Relaxed structures: P4mm PbTiO3(100) on P-4m2 InGaP2(100) [zincblende (110)]

3 cells of PbTiO3(100) on 2 of InGaP2(100), with [001] along [010]; the film is strained by −2.3% and −3.6% in the plane and +2.5% along its normal. The learned potential PET-MAD placed the film on the substrate, for up to three pairs of terminations. DFT then relaxed up to 6 Å on each side of the interface, with the rest of the substrate held and the rest of the film rigid, and the same atoms of each slab alone.

The interface (12 Ga, 12 In, 45 O, 24 P, 15 Pb and 15 Ti atoms), relaxed in r2SCAN+rVV10:
123
Lattice="3.9847 0 0 0 11.4185 0 0 0 56" pbc="T T F"
P 3.98 1.449 6.761
P 3.98 7.159 6.761
Ga 1.989 2.497 7.456
Ga 1.989 8.206 7.456
In 0.002 0.016 8.898
In 0.002 5.725 8.898
P 1.992 4.179 9.073
P 1.992 9.888 9.073
P 0.002 1.523 10.982
Ga 1.995 2.837 11.047
P 0.002 7.232 10.982
Ga 1.995 8.547 11.047
In 0 0 13.005
P 1.992 4.161 13.005
In 0 5.709 13.005
P 1.992 9.87 13.005
P 0 1.548 14.997
Ga 1.992 2.855 14.997
P 0 7.257 14.997
Ga 1.992 8.564 14.997
In 0 0 16.99
P 1.992 4.161 16.99
In 0 5.709 16.99
P 1.992 9.87 16.99
P 0 1.548 18.982
Ga 1.992 2.855 18.982
P 0 7.257 18.982
Ga 1.992 8.564 18.982
In 0 0 20.974
P 1.992 4.161 20.974
In 0 5.709 20.974
P 1.992 9.87 20.974
P 0 1.548 22.967
Ga 1.992 2.855 22.967
P 0 7.257 22.967
Ga 1.992 8.564 22.967
P 1.99 4.247 24.878
In 0.002 11.361 24.94
In 3.983 5.782 25.018
P 1.994 9.796 24.989
P 3.984 1.669 26.805
Ga 1.991 2.945 26.818
Ga 1.988 8.488 27.015
P 3.982 7.17 27.161
In 3.979 11.4 28.602
P 1.993 9.979 28.831
P 2.008 3.861 28.947
In 0.014 5.369 29.036
O 0.073 6.343 31.011
O 2.1 0.739 31.195
O 0.082 2.64 31.405
Ti 1.866 2.61 31.362
O 0.073 10.249 31.448
Ti 1.856 10.179 31.397
O 2.095 8.298 31.451
O 2.093 4.561 31.614
Ti 1.896 6.436 31.574
Pb 3.784 0.726 33.199
Pb 3.799 4.404 33.309
O 2.093 2.555 33.352
O 2.025 6.491 33.38
Pb 3.769 8.45 33.396
O 2.095 10.269 33.365
O 0.073 2.621 35.343
O 2.124 4.527 35.338
O 0.068 10.213 35.339
O 2.126 0.718 35.398
Ti 1.869 2.623 35.35
O 0.067 6.437 35.379
Ti 1.853 6.438 35.4
O 2.13 8.34 35.355
Ti 1.869 10.274 35.372
Pb 3.732 0.795 37.347
O 2.1 2.598 37.346
Pb 3.732 4.601 37.347
O 2.1 6.405 37.346
Pb 3.732 8.408 37.347
O 2.1 10.211 37.346
O 2.131 0.707 39.341
O 0.074 2.559 39.344
Ti 1.863 2.66 39.343
O 2.131 4.513 39.341
O 0.074 6.365 39.344
Ti 1.863 6.466 39.343
O 2.131 8.319 39.341
O 0.074 10.171 39.344
Ti 1.863 10.272 39.343
Pb 3.732 0.795 41.34
O 2.1 2.598 41.339
Pb 3.732 4.601 41.34
O 2.1 6.405 41.339
Pb 3.732 8.408 41.34
O 2.1 10.211 41.339
O 2.131 0.707 43.333
O 0.074 2.559 43.336
Ti 1.863 2.66 43.335
O 2.131 4.513 43.333
O 0.074 6.365 43.336
Ti 1.863 6.466 43.335
O 2.131 8.319 43.333
O 0.074 10.171 43.336
Ti 1.863 10.272 43.335
Pb 3.716 0.759 45.291
O 2.107 2.608 45.311
Pb 3.716 4.565 45.291
O 2.107 6.414 45.311
Pb 3.716 8.371 45.291
O 2.107 10.22 45.311
O 2.168 0.715 47.331
O 0.065 2.611 47.343
O 2.168 4.521 47.331
O 0.065 6.417 47.343
O 2.168 8.328 47.331
O 0.065 10.223 47.343
Ti 1.849 2.624 47.358
Ti 1.849 6.43 47.358
Ti 1.849 10.236 47.358
Pb 3.556 0.725 49.248
O 2.13 2.622 49.244
Pb 3.556 4.531 49.248
O 2.13 6.428 49.244
Pb 3.556 8.337 49.248
O 2.13 10.234 49.244

The strained slab of P4mm PbTiO3(100) alone (45 O, 15 Pb and 15 Ti atoms), relaxed in r2SCAN+rVV10:
75
Lattice="3.9847 0 0 0 11.4185 0 0 0 32" pbc="T T F"
O 2.095 0.722 7.033
O 2.095 4.528 7.033
O 2.095 8.334 7.033
O 0.079 2.624 7.173
Ti 1.88 2.63 7.245
O 0.079 6.43 7.173
Ti 1.88 6.436 7.245
O 0.079 10.236 7.173
Ti 1.88 10.243 7.245
Pb 3.825 0.733 8.953
Pb 3.825 4.539 8.953
Pb 3.825 8.345 8.953
O 2.057 2.623 9.084
O 2.057 6.429 9.084
O 2.057 10.235 9.084
O 2.119 0.72 11.086
O 0.071 2.617 11.091
Ti 1.861 2.642 11.118
O 2.119 4.527 11.086
O 0.071 6.423 11.091
Ti 1.861 6.448 11.118
O 2.119 8.333 11.087
O 0.071 10.229 11.091
Ti 1.861 10.254 11.118
Pb 3.733 0.794 13.071
O 2.1 2.597 13.07
Pb 3.733 4.601 13.071
O 2.1 6.404 13.07
Pb 3.733 8.407 13.071
O 2.1 10.21 13.07
O 2.132 0.706 15.065
O 0.074 2.558 15.068
Ti 1.863 2.659 15.067
O 2.132 4.512 15.065
O 0.074 6.364 15.068
Ti 1.863 6.465 15.067
O 2.132 8.318 15.065
O 0.074 10.171 15.068
Ti 1.863 10.271 15.067
Pb 3.733 0.794 17.064
O 2.1 2.597 17.063
Pb 3.733 4.601 17.064
O 2.1 6.404 17.063
Pb 3.733 8.407 17.064
O 2.1 10.21 17.063
O 2.132 0.706 19.057
O 0.074 2.558 19.06
Ti 1.863 2.659 19.059
O 2.132 4.512 19.057
O 0.074 6.364 19.06
Ti 1.863 6.465 19.059
O 2.132 8.318 19.057
O 0.074 10.171 19.06
Ti 1.863 10.271 19.059
Pb 3.717 0.758 21.015
O 2.107 2.607 21.035
Pb 3.717 4.564 21.015
O 2.107 6.413 21.035
Pb 3.717 8.37 21.015
O 2.107 10.219 21.035
O 2.169 0.714 23.055
O 0.065 2.61 23.067
Ti 1.849 2.623 23.082
O 2.169 4.521 23.055
O 0.065 6.416 23.067
Ti 1.849 6.429 23.082
O 2.169 8.327 23.055
O 0.065 10.222 23.067
Ti 1.849 10.235 23.082
Pb 3.556 0.724 24.972
O 2.131 2.621 24.968
Pb 3.556 4.53 24.972
O 2.131 6.427 24.968
Pb 3.556 8.336 24.972
O 2.131 10.233 24.968

The interface (12 Ga, 12 In, 45 O, 24 P, 15 Pb and 15 Ti atoms), relaxed in r2SCAN+rVV10:
123
Lattice="3.9847 0 0 0 11.4185 0 0 0 56" pbc="T T F"
P 1.987 3.951 6.793
P 1.987 9.66 6.793
In 3.978 5.305 7.36
In 3.978 11.014 7.36
P 0.001 1.534 8.933
Ga 1.994 2.845 8.903
P 0.001 7.243 8.933
Ga 1.994 8.554 8.903
P 1.992 4.134 10.933
P 1.992 9.843 10.933
In 0.001 5.697 10.965
In 0.001 11.406 10.965
P 0 1.548 12.934
Ga 1.992 2.855 12.934
P 0 7.257 12.934
Ga 1.992 8.564 12.934
In 0 0 14.926
P 1.992 4.161 14.926
In 0 5.709 14.926
P 1.992 9.87 14.926
P 0 1.548 16.919
Ga 1.992 2.855 16.919
P 0 7.257 16.919
Ga 1.992 8.564 16.919
In 0 0 18.911
P 1.992 4.161 18.911
In 0 5.709 18.911
P 1.992 9.87 18.911
P 0 1.548 20.903
Ga 1.992 2.855 20.903
P 0 7.257 20.903
Ga 1.992 8.564 20.903
In 0 0 22.896
P 1.992 4.161 22.896
In 0 5.709 22.896
P 1.992 9.87 22.896
Ga 1.995 2.774 24.81
P 3.984 7.336 24.844
Ga 1.991 8.623 24.938
P 0.002 1.45 24.964
P 1.99 4.325 26.597
In 3.982 5.834 26.84
In 3.981 11.295 27.035
P 1.99 9.738 27.089
Ga 1.998 2.756 28.236
P 0.006 1.72 28.821
P 0.013 6.938 29.067
Ga 2.005 8.248 29.099
O 2.036 9.276 30.753
O 0.054 3.743 31.304
O 0.06 11.289 31.334
O 2.028 1.811 31.43
Ti 3.802 1.764 31.394
Ti 3.819 5.614 31.373
O 2.031 5.659 31.41
Ti 3.862 9.434 31.47
O 0.051 7.583 31.65
Pb 1.757 3.728 33.152
O 0.062 1.804 33.349
Pb 1.774 7.419 33.317
O 3.964 9.546 33.298
Pb 1.736 0.028 33.386
O 0.07 5.586 33.359
O 2.021 1.79 35.313
Ti 3.821 1.861 35.349
O 2.026 5.64 35.33
Ti 3.823 5.628 35.325
O 0.093 7.547 35.306
O 2.02 9.45 35.327
O 0.103 11.343 35.342
O 0.089 3.722 35.367
Ti 3.809 9.449 35.359
O 0.068 1.8 37.318
Pb 1.7 3.803 37.319
O 0.068 5.606 37.318
Pb 1.7 7.609 37.319
O 0.068 9.412 37.318
Pb 1.7 11.416 37.319
O 2.027 1.761 39.315
Ti 3.815 1.862 39.314
O 0.099 3.715 39.312
O 2.027 5.567 39.315
Ti 3.815 5.668 39.314
O 0.099 7.521 39.312
O 2.027 9.373 39.315
Ti 3.815 9.474 39.314
O 0.099 11.327 39.312
O 0.068 1.8 41.31
Pb 1.7 3.803 41.311
O 0.068 5.606 41.31
Pb 1.7 7.609 41.311
O 0.068 9.412 41.31
Pb 1.7 11.416 41.311
O 2.027 1.761 43.307
Ti 3.815 1.862 43.307
O 0.099 3.715 43.304
O 2.027 5.567 43.307
Ti 3.815 5.668 43.307
O 0.099 7.521 43.304
O 2.027 9.373 43.307
Ti 3.815 9.474 43.307
O 0.099 11.327 43.304
O 0.075 1.81 45.283
Pb 1.684 3.767 45.263
O 0.075 5.616 45.283
Pb 1.684 7.573 45.263
O 0.075 9.422 45.283
Pb 1.684 11.379 45.263
O 2.018 1.813 47.314
Ti 3.802 1.826 47.329
O 0.137 3.723 47.303
O 2.018 5.619 47.314
Ti 3.802 5.632 47.329
O 0.137 7.529 47.303
O 2.018 9.425 47.314
Ti 3.802 9.438 47.329
O 0.137 11.336 47.303
O 0.099 1.824 49.216
Pb 1.524 3.732 49.219
O 0.099 5.63 49.216
Pb 1.524 7.539 49.219
O 0.099 9.436 49.216
Pb 1.524 11.345 49.219

The interface (12 Ga, 12 In, 45 O, 24 P, 15 Pb and 15 Ti atoms), relaxed in r2SCAN+rVV10:
123
Lattice="3.9847 0 0 0 11.4185 0 0 0 56" pbc="T T F"
P 1.987 3.951 6.514
P 1.987 9.66 6.514
In 3.978 5.305 7.081
In 3.978 11.014 7.081
Ga 1.994 2.845 8.625
Ga 1.994 8.554 8.625
P 0.001 1.534 8.654
P 0.001 7.243 8.654
P 1.992 4.134 10.654
In 0.001 5.697 10.686
P 1.992 9.843 10.654
In 0.001 11.406 10.686
P 0 1.548 12.655
Ga 1.992 2.855 12.655
P 0 7.257 12.655
Ga 1.992 8.564 12.655
In 0 0 14.647
P 1.992 4.161 14.647
In 0 5.709 14.647
P 1.992 9.87 14.647
P 0 1.548 16.64
Ga 1.992 2.855 16.64
P 0 7.257 16.64
Ga 1.992 8.564 16.64
In 0 0 18.632
P 1.992 4.161 18.632
In 0 5.709 18.632
P 1.992 9.87 18.632
P 0 1.548 20.624
Ga 1.992 2.855 20.624
P 0 7.257 20.624
Ga 1.992 8.564 20.624
In 0 0 22.617
P 1.992 4.161 22.617
In 0 5.709 22.617
P 1.992 9.87 22.617
Ga 1.993 8.521 24.543
P 3.983 1.564 24.609
Ga 1.991 2.877 24.647
P 0 7.214 24.645
P 1.991 9.919 26.455
In 3.984 0.048 26.633
P 1.988 4.101 26.719
In 3.98 5.629 26.651
Ga 1.985 8.245 28.024
P 0.002 1.407 28.699
Ga 1.997 2.693 28.749
P 3.979 7.216 28.731
O 2.012 3.509 30.439
Pb 3.862 4.716 31.195
Pb 3.979 0.874 31.522
O 2.054 7.086 31.53
Pb 3.859 8.53 31.466
O 2.136 10.677 31.566
O 0.117 3.11 33.154
O 2.173 4.92 33.271
Ti 1.933 6.798 33.327
O 2.15 1.224 33.383
O 0.086 6.9 33.448
Ti 1.97 10.606 33.402
O 0.109 10.686 33.547
Ti 1.92 3.051 33.612
O 2.147 8.764 33.606
O 2.078 3.117 35.422
Pb 3.796 8.693 35.401
Pb 3.863 0.959 35.471
Pb 3.805 5.062 35.474
O 2.14 6.784 35.483
O 2.143 10.766 35.506
O 2.182 1.167 37.454
Ti 1.914 3.02 37.456
O 0.125 3.121 37.457
O 2.182 4.973 37.454
Ti 1.914 6.826 37.456
O 0.125 6.927 37.457
O 2.182 8.779 37.454
Ti 1.914 10.632 37.456
O 0.125 10.733 37.457
Pb 3.783 1.079 39.453
O 2.151 3.082 39.452
Pb 3.783 4.885 39.453
O 2.151 6.888 39.452
Pb 3.783 8.691 39.453
O 2.151 10.694 39.452
O 2.182 1.167 41.446
Ti 1.914 3.02 41.448
O 0.125 3.121 41.449
O 2.182 4.973 41.446
Ti 1.914 6.826 41.448
O 0.125 6.927 41.449
O 2.182 8.779 41.446
Ti 1.914 10.632 41.448
O 0.125 10.733 41.449
Pb 3.783 1.079 43.445
O 2.151 3.082 43.444
Pb 3.783 4.885 43.445
O 2.151 6.888 43.444
Pb 3.783 8.691 43.445
O 2.151 10.694 43.444
O 2.175 1.155 45.42
Ti 1.912 3.036 45.397
O 0.124 3.068 45.421
O 2.175 4.962 45.42
Ti 1.912 6.842 45.397
O 0.124 6.874 45.421
O 2.175 8.768 45.42
Ti 1.912 10.648 45.397
O 0.124 10.68 45.421
O 2.111 3.061 47.422
O 2.111 6.867 47.422
O 2.111 10.673 47.422
Pb 3.857 1.132 47.545
Pb 3.857 4.938 47.545
Pb 3.857 8.745 47.545
Ti 1.925 3.043 49.265
O 0.127 3.059 49.348
Ti 1.925 6.849 49.265
O 0.127 6.865 49.348
O 0.127 10.671 49.348
Ti 1.925 10.656 49.265
O 2.141 1.155 49.487
O 2.141 4.962 49.487
O 2.141 8.768 49.487

The strained slab of P4mm PbTiO3(100) alone (45 O, 15 Pb and 15 Ti atoms), relaxed in r2SCAN+rVV10:
75
Lattice="3.9847 0 0 0 11.4185 0 0 0 32" pbc="T T F"
Pb 3.603 1.134 7.025
O 2.168 3.051 7.031
Pb 3.603 4.938 7.025
O 2.168 6.858 7.031
Pb 3.603 8.746 7.026
O 2.168 10.665 7.031
O 2.217 1.15 8.944
Ti 1.902 3.046 8.919
O 0.109 3.062 8.93
O 2.217 4.956 8.945
O 0.109 6.869 8.93
Ti 1.902 6.852 8.917
O 2.217 8.762 8.945
O 0.109 10.675 8.93
Ti 1.902 10.658 8.918
Pb 3.775 1.108 10.985
O 2.152 3.065 10.965
Pb 3.774 4.916 10.984
O 2.153 6.87 10.966
Pb 3.775 8.72 10.984
O 2.152 10.677 10.965
O 2.181 1.16 12.939
Ti 1.913 3.013 12.941
O 0.124 3.114 12.942
O 2.181 4.966 12.939
Ti 1.913 6.819 12.941
O 0.124 6.92 12.942
O 2.181 8.772 12.939
Ti 1.913 10.625 12.941
O 0.124 10.726 12.942
Pb 3.782 1.071 14.938
O 2.15 3.075 14.937
Pb 3.782 4.878 14.938
O 2.15 6.881 14.937
Pb 3.782 8.684 14.938
O 2.15 10.687 14.937
O 2.181 1.16 16.931
Ti 1.913 3.013 16.933
O 0.124 3.114 16.934
O 2.181 4.966 16.931
Ti 1.913 6.819 16.933
O 0.124 6.92 16.934
O 2.181 8.772 16.931
Ti 1.913 10.625 16.933
O 0.124 10.726 16.934
Pb 3.782 1.071 18.93
O 2.15 3.075 18.929
Pb 3.782 4.878 18.93
O 2.15 6.881 18.929
Pb 3.782 8.684 18.93
O 2.15 10.687 18.929
O 2.174 1.148 20.905
Ti 1.911 3.029 20.881
O 0.123 3.061 20.906
O 2.174 4.954 20.905
Ti 1.911 6.835 20.881
O 0.123 6.867 20.906
O 2.174 8.761 20.905
Ti 1.911 10.641 20.881
O 0.123 10.673 20.906
O 2.11 3.054 22.907
O 2.11 6.86 22.907
O 2.11 10.666 22.907
Pb 3.856 1.125 23.03
Pb 3.856 4.931 23.03
Pb 3.856 8.737 23.03
Ti 1.923 3.036 24.75
Ti 1.923 6.842 24.75
Ti 1.923 10.649 24.75
O 0.126 3.052 24.833
O 0.126 6.858 24.833
O 0.126 10.664 24.833
O 2.14 1.148 24.972
O 2.14 4.954 24.972
O 2.14 8.761 24.972
